Relaxed structures: C2/c Cu6Sn5(100) on Fm-3m PbS(110)

1 cell of Cu6Sn5(100) on 3 of PbS(110), with [010] along [1-1-2]; the film is strained by +4.8% and +0.6% in the plane and −2.0% along its normal. The learned potential PET-MAD placed the film on the substrate, for up to three pairs of terminations. DFT then relaxed up to 6 Å on each side of the interface, with the rest of the substrate held and the rest of the film rigid, and the same atoms of each slab alone.

The interface (36 Cu, 33 Pb, 33 S and 30 Sn atoms), relaxed in r2SCAN+rVV10:
132
Lattice="4.2033 5.9444 0 -8.4066 5.9444 0 0 0 51.2" pbc="T T F"
Pb 0.002 0.223 6.781
Pb -4.202 6.167 6.781
Pb 0.002 6.167 6.781
S -0.003 2.885 6.856
S -4.206 8.829 6.856
S -0.003 8.829 6.856
S -6.305 5.978 8.631
S -2.101 5.978 8.631
S 2.102 5.978 8.631
Pb -2.104 3.016 8.699
Pb 2.099 3.016 8.699
Pb -2.104 8.96 8.699
Pb -0.002 0.081 11.001
S 0.002 2.871 11.029
Pb -4.205 6.025 11.001
Pb -0.002 6.025 11.001
S -4.201 8.815 11.029
S 0.002 8.815 11.029
Pb -2.102 2.972 13.024
Pb 2.102 2.972 13.024
S -6.305 5.944 13.024
S -2.102 5.944 13.024
S 2.102 5.944 13.024
Pb -2.102 8.917 13.024
Pb 0 0 15.126
S -4.203 2.972 15.126
S 0 2.972 15.126
Pb -4.203 5.944 15.126
Pb 0 5.944 15.126
S -4.203 8.917 15.126
Pb -2.102 2.972 17.228
Pb 2.102 2.972 17.228
S -6.305 5.944 17.228
S -2.102 5.944 17.228
S 2.102 5.944 17.228
Pb -2.102 8.917 17.228
Pb 0 0 19.329
S -4.203 2.972 19.329
S 0 2.972 19.329
Pb -4.203 5.944 19.329
Pb 0 5.944 19.329
S -4.203 8.917 19.329
Pb -2.102 2.972 21.431
Pb 2.102 2.972 21.431
S -6.305 5.944 21.431
S -2.102 5.944 21.431
S 2.102 5.944 21.431
Pb -2.102 8.917 21.431
Pb 4.194 5.945 23.523
Pb -4.199 5.962 23.466
Pb 0.041 5.962 23.511
S -4.171 8.896 23.492
S -0.029 2.95 23.599
S 0.005 8.907 23.558
S -2.077 5.954 25.488
S -6.416 5.95 25.596
Pb -2.049 2.95 25.72
S 2.123 5.956 25.686
Pb -6.278 8.937 25.708
Pb -2.087 8.899 25.68
Pb -4.219 5.649 27.397
Pb -0.024 6.101 27.554
S 0.099 2.936 27.69
S -4.135 8.751 27.789
Pb -8.262 6.106 27.866
S -0.14 8.831 27.955
Cu 0.523 4.132 29.577
Cu -3.772 7.279 29.58
Sn -2.179 4.929 29.819
Sn -5.303 9.603 29.949
Cu -4.186 3.139 30.373
Sn -5.695 5.513 30.365
Sn 1.642 6.598 30.362
Cu -8.319 5.924 30.776
Sn -2.04 7.522 31.531
Sn 0.721 2.476 31.648
Cu -0.327 5.066 31.698
Cu -4.782 7.747 31.771
Sn -2.407 3.587 32.64
Cu -5.268 3.863 32.564
Cu -1.164 0.881 32.694
Cu 0.346 7.358 32.655
Cu -6.609 6.256 32.761
Sn -3.977 10.056 32.79
Sn 1.307 5.112 33.804
Cu -1.493 5.888 33.761
Sn -4.197 6.067 33.78
Cu -5.976 8.561 33.788
Cu -2.236 1.728 34.709
Cu -6.463 4.663 34.713
Sn 0.463 1.173 34.925
Sn -0.829 8.252 34.925
Sn -1.208 4.054 35.695
Sn -4.12 8.866 35.694
Cu 1.492 3.5 35.908
Cu -2.689 6.506 35.906
Sn -4.902 5.026 36.846
Sn 2.159 6.077 36.843
Cu -3.234 2.612 36.883
Cu -3.433 11.257 36.883
Cu 0.329 4.346 37.959
Cu -2.467 4.853 37.957
Sn -0.954 7.003 37.959
Cu -3.874 7.319 37.959
Sn -6.801 7.638 37.96
Cu -5.284 9.786 37.962
Cu -4.316 3.38 39.038
Cu 3.889 6.08 39.036
Sn -1.5 2.621 39.077
Sn -2.85 9.613 39.075
Cu -0.835 5.114 39.999
Cu -4.986 8.16 40.001
Sn 1.872 4.675 40.252
Sn -3.67 5.754 40.25
Sn -6.861 6.468 40.912
Sn 0.139 7.444 40.913
Cu -1.314 1.051 41.198
Cu -5.52 4.022 41.199
Cu -1.868 6.026 42.095
Cu -6.184 8.829 42.094
Sn -0.859 3.586 42.258
Sn -3.549 8.691 42.26
Cu 0.417 1.416 43.149
Cu -1.077 8.215 43.15
Cu -6.706 5.097 43.173
Cu 1.479 7.76 43.173
Sn -3.904 4.483 43.329
Sn 2.993 5.324 43.334
Cu 1.056 3.747 44.035
Cu -3.063 6.838 44.043
Sn -0.293 6.014 44.407
Sn -5.649 7.357 44.405

The strained slab of C2/c Cu6Sn5(100) alone (36 Cu and 30 Sn atoms), relaxed in r2SCAN+rVV10:
66
Lattice="4.2033 5.9444 0 -8.4066 5.9444 0 0 0 28" pbc="T T F"
Sn -2.069 4.754 6.604
Sn -5.051 9.428 6.604
Cu 0.79 4.368 6.722
Cu -3.754 6.889 6.715
Sn -5.701 5.259 7.274
Sn 1.657 6.754 7.274
Cu -4.006 3.096 7.701
Cu -4.147 11.809 7.7
Sn 0.827 2.489 8.462
Sn -1.969 7.455 8.466
Cu -0.383 5.084 8.721
Cu -4.815 7.727 8.729
Cu -1.113 0.943 9.622
Cu -5.362 3.856 9.623
Sn -2.323 3.574 9.669
Cu -6.653 6.254 9.697
Cu 0.398 7.306 9.694
Sn -4.039 10.063 9.669
Sn 1.359 5.08 10.75
Cu -1.513 5.902 10.774
Sn -4.232 6.086 10.753
Cu -5.968 8.527 10.771
Cu -2.246 1.725 11.686
Cu -6.473 4.66 11.69
Sn 0.453 1.17 11.902
Sn -0.839 8.248 11.901
Sn -1.218 4.051 12.671
Sn -4.13 8.863 12.671
Cu 1.482 3.497 12.885
Cu -2.699 6.503 12.883
Sn -4.912 5.023 13.823
Sn 2.149 6.073 13.819
Cu -3.244 2.609 13.86
Cu -3.443 11.253 13.86
Cu 0.319 4.343 14.935
Cu -2.477 4.849 14.934
Sn -0.964 6.999 14.935
Cu -3.884 7.315 14.936
Sn -6.811 7.634 14.936
Cu -5.294 9.782 14.939
Cu -4.327 3.377 16.014
Cu 3.879 6.076 16.012
Sn -1.51 2.618 16.054
Sn -2.86 9.61 16.052
Cu -0.845 5.11 16.976
Cu -4.996 8.157 16.977
Sn 1.862 4.671 17.229
Sn -3.68 5.751 17.227
Sn -6.87 6.464 17.889
Sn 0.129 7.44 17.89
Cu -1.324 1.047 18.174
Cu -5.53 4.018 18.175
Cu -1.878 6.022 19.072
Cu -6.194 8.826 19.071
Sn -0.869 3.582 19.235
Sn -3.559 8.688 19.237
Cu 0.407 1.412 20.126
Cu -6.716 5.093 20.149
Cu 1.469 7.757 20.149
Cu -1.087 8.211 20.127
Sn -3.914 4.48 20.306
Sn 2.983 5.321 20.31
Cu 1.046 3.744 21.012
Cu -3.073 6.834 21.02
Sn -0.303 6.011 21.384
Sn -5.66 7.354 21.381

The interface (36 Cu, 33 Pb, 33 S and 30 Sn atoms), relaxed in r2SCAN+rVV10:
132
Lattice="4.2033 5.9444 0 -8.4066 5.9444 0 0 0 51.2" pbc="T T F"
Pb 0.002 0.223 6.772
S -0.003 2.885 6.847
Pb -4.202 6.167 6.772
Pb 0.002 6.167 6.772
S -4.206 8.829 6.847
S -0.003 8.829 6.847
S -6.305 5.978 8.621
S -2.101 5.978 8.621
S 2.102 5.978 8.621
Pb -2.104 3.016 8.689
Pb 2.099 3.016 8.689
Pb -2.104 8.96 8.689
Pb -0.002 0.081 10.992
S 0.002 2.871 11.019
Pb -4.205 6.025 10.992
Pb -0.002 6.025 10.992
S -4.201 8.815 11.019
S 0.002 8.815 11.019
Pb -2.102 2.972 13.015
Pb 2.102 2.972 13.015
S -6.305 5.944 13.015
S -2.102 5.944 13.015
S 2.102 5.944 13.015
Pb -2.102 8.917 13.015
Pb 0 0 15.116
S -4.203 2.972 15.116
S 0 2.972 15.116
Pb -4.203 5.944 15.116
Pb 0 5.944 15.116
S -4.203 8.917 15.116
Pb -2.102 2.972 17.218
Pb 2.102 2.972 17.218
S -6.305 5.944 17.218
S -2.102 5.944 17.218
S 2.102 5.944 17.218
Pb -2.102 8.917 17.218
Pb 0 0 19.32
S -4.203 2.972 19.32
S 0 2.972 19.32
Pb -4.203 5.944 19.32
Pb 0 5.944 19.32
S -4.203 8.917 19.32
Pb -2.102 2.972 21.421
Pb 2.102 2.972 21.421
S -6.305 5.944 21.421
S -2.102 5.944 21.421
S 2.102 5.944 21.421
Pb -2.102 8.917 21.421
S -0.014 2.974 23.436
S -4.132 2.948 23.489
Pb 0.026 5.913 23.533
Pb -4.193 5.986 23.497
S -4.29 8.904 23.492
Pb 4.175 5.946 23.559
Pb -2.136 2.927 25.625
Pb 2.017 3.024 25.639
Pb -2.024 8.891 25.561
S -6.39 5.95 25.717
S -2.076 5.926 25.666
S 2.167 5.94 25.733
S -4.198 8.847 27.391
S -4.237 3.013 27.494
Pb -4.104 5.861 27.536
Pb 4.167 5.908 27.721
S 0.007 2.897 27.866
Pb -0.286 6.356 28.382
Sn -1.779 3.47 29.754
Cu 1.153 2.755 29.856
Cu -2.732 5.927 29.943
Sn -4.569 8.598 29.885
Sn 2.024 5.155 30.711
Sn -4.899 4.517 30.767
Cu 0.82 7.665 30.884
Cu -2.098 8.25 30.85
Cu -3.428 10.741 30.874
Cu -0.716 1.371 31.008
Cu 0.056 3.629 31.901
Cu -3.902 6.81 31.928
Sn -6.663 7.023 31.887
Sn -1.034 6.103 31.993
Cu -0.443 8.671 32.819
Cu 3.7 5.582 32.876
Sn -3.231 9.189 33.134
Sn -1.948 2.182 33.167
Sn 1.859 3.911 33.812
Sn -3.632 4.991 33.807
Cu -5.143 7.49 34.014
Cu -0.907 4.485 34.069
Sn -7.312 6.012 34.967
Cu 2.564 6.298 35.004
Sn -0.251 7.062 34.963
Cu -1.441 9.543 35.004
Sn -0.804 2.679 36.08
Cu 0.712 4.827 36.082
Cu -2.081 5.332 36.079
Cu -4.877 5.839 36.077
Sn -3.364 7.989 36.079
Cu -6.284 8.305 36.08
Sn -3.91 3.607 37.197
Sn 3.147 4.655 37.195
Cu 1.479 7.066 37.156
Cu -2.523 10.31 37.158
Cu 0.936 3.172 38.133
Cu -3.244 6.181 38.129
Sn -0.546 5.627 38.345
Sn -6.041 6.76 38.345
Sn -0.925 1.43 39.115
Sn -2.216 8.507 39.115
Cu 0.484 7.953 39.329
Cu -3.697 10.959 39.327
Cu -0.267 3.783 40.25
Sn 2.469 3.61 40.298
Sn -3.143 4.595 40.296
Cu -4.219 7.112 40.251
Cu -2.163 2.329 41.33
Cu -3.472 9.379 41.327
Sn -6.128 5.584 41.401
Cu 3.586 5.867 41.392
Sn 0.539 6.09 41.4
Cu -0.699 8.73 41.392
Cu -1.411 4.547 42.328
Cu -5.315 7.933 42.329
Sn 0.186 2.243 42.619
Sn -2.61 7.195 42.622
Cu 2.255 6.564 43.361
Cu -1.796 9.754 43.362
Sn -3.444 2.846 43.719
Sn -4.396 10.416 43.714
Cu 2.002 2.919 44.289
Cu -2.647 5.26 44.296
Sn 0.244 5.016 44.401
Sn -5.205 6.224 44.401

The strained slab of C2/c Cu6Sn5(100) alone (36 Cu and 30 Sn atoms), relaxed in r2SCAN+rVV10:
66
Lattice="4.2033 5.9444 0 -8.4066 5.9444 0 0 0 28" pbc="T T F"
Sn -1.468 3.674 6.641
Sn -4.57 8.209 6.643
Cu 1.261 2.834 7.005
Cu -2.867 5.91 7.006
Sn -4.83 4.352 7.655
Sn 2.075 5.204 7.655
Cu -0.744 1.466 7.888
Cu 0.918 7.841 7.873
Cu -2.246 8.255 7.891
Cu -3.498 10.51 7.875
Sn -0.976 6.1 8.816
Sn -6.697 6.933 8.816
Cu -4.045 6.763 8.949
Cu 0.066 3.656 8.951
Cu 3.691 5.637 9.819
Cu -0.498 8.629 9.819
Sn -1.932 2.203 10.14
Sn -3.339 9.13 10.14
Sn 1.88 3.898 10.78
Sn -3.665 4.971 10.778
Cu -5.219 7.429 11.048
Cu -0.955 4.54 11.05
Sn -0.294 7.035 11.947
Sn -7.355 5.985 11.951
Cu 2.52 6.271 11.988
Cu -1.484 9.515 11.988
Sn -0.848 2.652 13.064
Cu 0.669 4.8 13.067
Cu -2.125 5.305 13.063
Cu -4.921 5.812 13.062
Sn -3.407 7.961 13.063
Cu -6.327 8.277 13.064
Cu 1.435 7.038 14.14
Cu -2.567 10.283 14.142
Sn -3.954 3.58 14.182
Sn 3.103 4.628 14.18
Cu 0.892 3.144 15.118
Cu -3.288 6.154 15.114
Sn -0.589 5.599 15.33
Sn -6.084 6.733 15.329
Sn -0.968 1.403 16.099
Sn -2.259 8.48 16.099
Cu 0.44 7.926 16.313
Cu -3.741 10.932 16.311
Cu -0.311 3.756 17.234
Cu -4.262 7.084 17.235
Sn 2.425 3.583 17.282
Sn -3.186 4.567 17.28
Cu -2.206 2.302 18.315
Cu -3.515 9.352 18.312
Sn -6.171 5.557 18.386
Cu 3.543 5.84 18.376
Sn 0.496 6.063 18.385
Cu -0.742 8.703 18.377
Cu -1.454 4.52 19.313
Cu -5.358 7.906 19.313
Sn 0.142 2.216 19.604
Sn -2.653 7.168 19.607
Cu 2.211 6.537 20.345
Cu -1.839 9.727 20.347
Sn -3.487 2.818 20.704
Sn -4.439 10.388 20.698
Cu 1.958 2.891 21.273
Cu -2.69 5.232 21.28
Sn 0.2 4.989 21.386
Sn -5.248 6.197 21.386

The interface (36 Cu, 33 Pb, 33 S and 30 Sn atoms), relaxed in r2SCAN+rVV10:
132
Lattice="4.2033 5.9444 0 -8.4066 5.9444 0 0 0 51.2" pbc="T T F"
Pb 0.002 0.223 6.694
Pb -4.202 6.167 6.694
Pb 0.002 6.167 6.694
S -0.003 2.885 6.769
S -4.206 8.829 6.769
S -0.003 8.829 6.769
S -6.305 5.978 8.544
S -2.101 5.978 8.544
S 2.102 5.978 8.544
Pb -2.104 3.016 8.612
Pb 2.099 3.016 8.612
Pb -2.104 8.96 8.612
Pb -0.002 0.081 10.914
S 0.002 2.871 10.942
Pb -4.205 6.025 10.914
Pb -0.002 6.025 10.914
S -4.201 8.815 10.942
S 0.002 8.815 10.942
Pb -2.102 2.972 12.937
Pb 2.102 2.972 12.937
S -6.305 5.944 12.937
S -2.102 5.944 12.937
S 2.102 5.944 12.937
Pb -2.102 8.917 12.937
Pb 0 0 15.039
S -4.203 2.972 15.039
S 0 2.972 15.039
Pb -4.203 5.944 15.039
Pb 0 5.944 15.039
S -4.203 8.917 15.039
Pb -2.102 2.972 17.141
Pb 2.102 2.972 17.141
S -6.305 5.944 17.141
S -2.102 5.944 17.141
S 2.102 5.944 17.141
Pb -2.102 8.917 17.141
Pb 0 0 19.242
S -4.203 2.972 19.242
S 0 2.972 19.242
Pb -4.203 5.944 19.242
Pb 0 5.944 19.242
S -4.203 8.917 19.242
Pb -2.102 2.972 21.344
Pb 2.102 2.972 21.344
S -6.305 5.944 21.344
S -2.102 5.944 21.344
S 2.102 5.944 21.344
Pb -2.102 8.917 21.344
Pb 0.003 0.008 23.401
S 0.062 2.945 23.433
Pb -4.198 5.949 23.448
Pb -0.009 5.99 23.425
S -4.229 8.895 23.365
S 0.02 8.89 23.363
Pb -2.19 8.939 25.506
Pb -2.052 3.027 25.551
Pb 2.066 2.979 25.602
S -2.192 5.955 25.573
S 2.132 5.95 25.569
S -6.309 5.966 25.734
S -0.082 8.936 27.359
S -0.001 3.014 27.549
Pb 0.077 5.922 27.495
S -4.009 8.83 27.62
Pb -0.05 0.218 27.684
Pb -4.267 5.981 27.728
Sn 2.413 3.945 29.677
Cu -3.299 9.463 29.665
Sn -3.535 2.832 29.76
Cu 1.133 6.254 30.006
Sn -6.606 5.965 30.47
Sn -1.169 4.856 30.601
Cu -3.879 5.21 30.745
Cu 0.657 2.402 30.907
Sn -3.056 7.516 31.604
Cu -1.497 9.626 31.62
Sn 3.014 6.721 31.766
Cu -0.289 7.198 31.792
Cu -4.192 10.147 31.801
Cu 1.196 4.688 31.981
Cu -0.757 3.256 32.786
Cu -5.032 5.972 32.798
Sn -5.995 8.463 32.915
Sn -3.437 3.546 33.003
Cu 2.987 5.063 33.846
Cu -1.431 7.987 33.8
Sn -2.737 10.439 33.992
Sn 0.021 5.635 34.05
Sn -0.328 1.462 34.762
Sn -3.24 6.273 34.762
Cu -1.809 3.914 34.974
Cu -6.035 6.852 34.976
Sn 0.182 8.378 35.914
Sn -5.368 9.428 35.91
Cu 1.849 5.964 35.951
Cu -2.553 8.664 35.951
Cu 1.209 1.754 37.026
Cu -1.587 2.26 37.024
Sn -0.074 4.41 37.026
Cu -2.994 4.726 37.027
Sn -5.921 5.045 37.027
Cu -4.404 7.193 37.029
Sn 3.583 5.973 38.145
Cu 0.767 6.732 38.105
Sn -1.97 7.021 38.142
Cu -3.638 9.432 38.103
Cu 0.046 2.603 39.077
Cu -4.181 5.538 39.08
Sn -2.75 3.182 39.292
Sn -5.662 7.992 39.292
Sn 1.045 4.898 40.027
Sn -1.81 9.778 40.027
Cu -0.364 7.408 40.243
Cu -4.644 10.271 40.243
Sn 0.07 0.985 41.23
Sn -2.647 6.065 41.229
Cu -0.993 3.445 41.259
Cu -5.325 6.24 41.254
Cu 2.506 5.111 42.228
Cu -0.193 5.719 42.183
Cu -1.524 8.33 42.227
Cu -2.995 10.675 42.183
Sn -4.681 8.589 42.549
Sn 1.21 8.004 42.552
Cu -2.073 4.463 43.29
Cu -6.634 6.925 43.291
Sn 0.594 3.377 43.56
Sn -4.731 4.775 43.558
Cu 1.294 5.909 44.185
Cu -2.676 9.21 44.181
Sn -1.288 6.852 44.48
Sn -4.422 11.349 44.478

The strained slab of C2/c Cu6Sn5(100) alone (36 Cu and 30 Sn atoms), relaxed in r2SCAN+rVV10:
66
Lattice="4.2033 5.9444 0 -8.4066 5.9444 0 0 0 28" pbc="T T F"
Sn 2.716 4.199 6.565
Sn -0.573 8.462 6.565
Cu 0.921 6.216 6.891
Cu -3.074 9.48 6.889
Sn -1.239 4.702 7.44
Sn -6.573 6.075 7.437
Cu 0.681 2.511 7.789
Cu -3.866 4.995 7.791
Sn 2.902 6.823 8.571
Sn -2.994 7.41 8.572
Cu -0.219 7.061 8.838
Cu -4.252 10.266 8.838
Cu 1.217 4.701 8.852
Cu -1.549 9.701 8.853
Cu -0.672 3.242 9.775
Cu -5.013 6.026 9.772
Sn -6.049 8.484 9.85
Sn -3.335 3.402 9.85
Cu 2.911 5.131 10.798
Cu -1.394 7.96 10.8
Sn 0.069 5.604 11.023
Sn -2.785 10.485 11.022
Sn -0.3 1.46 11.737
Sn -3.212 6.271 11.737
Cu -1.782 3.911 11.949
Cu -6.007 6.85 11.95
Cu 1.877 5.962 12.926
Sn 0.209 8.376 12.889
Cu -2.525 8.662 12.926
Sn -5.34 9.426 12.885
Cu 1.236 1.752 14.001
Cu -1.56 2.258 13.999
Sn -0.046 4.408 14.001
Cu -2.966 4.724 14.002
Sn -5.893 5.043 14.002
Cu -4.377 7.191 14.005
Sn 3.611 5.971 15.12
Cu 0.794 6.729 15.08
Sn -1.942 7.018 15.117
Cu -3.61 9.429 15.078
Cu 0.073 2.6 16.051
Cu -4.153 5.535 16.055
Sn -2.723 3.179 16.267
Sn -5.635 7.99 16.267
Sn 1.073 4.896 17.002
Sn -1.782 9.776 17.002
Cu -0.337 7.406 17.218
Cu -4.616 10.269 17.218
Sn 0.098 0.982 18.205
Cu -0.966 3.443 18.234
Sn -2.619 6.062 18.204
Cu -5.297 6.237 18.228
Cu 2.534 5.108 19.203
Cu -0.166 5.717 19.157
Cu -1.496 8.328 19.202
Cu -2.968 10.673 19.158
Sn 1.238 8.002 19.527
Sn -4.653 8.586 19.524
Cu -2.045 4.461 20.265
Cu -6.607 6.923 20.266
Sn 0.622 3.375 20.535
Sn -4.703 4.773 20.533
Cu 1.322 5.907 21.159
Cu -2.649 9.207 21.156
Sn -1.26 6.85 21.455
Sn -4.395 11.347 21.453
